Relaxed surfaces of Ni3SnIn2 (P6/mmm)

Miller indices refer to the conventional cell with roughly a = 5.2 Å, c = 4.3 Å. A slab's termination, or an adsorbate's site, needn't be the most stable one. Unless it was free, the lattice is the bulk crystal's, which may come from another functional.

A (0001) slab with H added as an adsorbate (HIn4Ni6Sn2), relaxed in RPBE with the first 6 atoms held:
13
Lattice="5.283 0 0 -2.6415 4.5753 0 0 0 21.084" pbc="T T F"
In 2.642 1.525 5.82
In 0 3.05 5.82
Sn 0 0 8.168
Ni 2.642 0 8.168
Ni -1.321 2.288 8.168
Ni 1.321 2.288 8.168
In 2.642 1.523 10.393
In 0 3.052 10.417
Ni -1.31 2.293 12.624
Ni 1.31 2.293 12.624
Ni 0 4.563 12.627
Sn -2.642 4.574 12.914
H 2.642 1.525 13.353

A (0001) slab with Cl added as an adsorbate (ClIn4Ni6Sn2), relaxed in RPBE with the first 6 atoms held:
13
Lattice="5.283 0 0 -2.6415 4.5753 0 0 0 21.084" pbc="T T F"
In 2.642 1.525 5.82
In 0 3.05 5.82
Sn 0 0 8.168
Ni 2.642 0 8.168
Ni -1.321 2.288 8.168
Ni 1.321 2.288 8.168
In 2.642 1.525 10.423
In 0 3.05 10.389
Ni 2.642 0.004 12.605
Ni 1.324 2.286 12.605
Ni 3.959 2.286 12.605
Sn 0 0 12.679
Cl 0 3.05 14.436

A (0001) slab with Cl added as an adsorbate (ClIn4Ni6Sn2), relaxed in RPBE with the first 6 atoms held:
13
Lattice="5.283 0 0 -2.6415 4.5753 0 0 0 21.084" pbc="T T F"
Sn 0 0 5.622
Ni 2.642 0 5.998
Ni -1.321 2.288 5.998
Ni 1.321 2.288 5.998
In 2.642 1.525 8.168
In 0 3.05 8.168
Ni -1.321 2.288 10.379
Ni 1.321 2.288 10.379
Sn 0 0 10.465
Ni 2.642 0 10.462
In 2.642 1.654 12.716
In 0 2.921 12.716
Cl 2.642 0 14.768

A (0001) slab with Cl added as an adsorbate (ClIn4Ni6Sn2), relaxed in RPBE with the first 6 atoms held:
13
Lattice="5.283 0 0 -2.6415 4.5753 0 0 0 21.084" pbc="T T F"
In 2.642 1.525 5.82
In 0 3.05 5.82
Sn 0 0 8.168
Ni 2.642 0 8.168
Ni -1.321 2.288 8.168
Ni 1.321 2.288 8.168
In 2.642 1.501 10.408
In 0.001 3.074 10.408
Ni -1.317 2.281 12.537
Ni 1.325 2.295 12.537
Ni 2.658 0 12.67
Sn 0.039 0 12.847
Cl 3.523 0 14.856
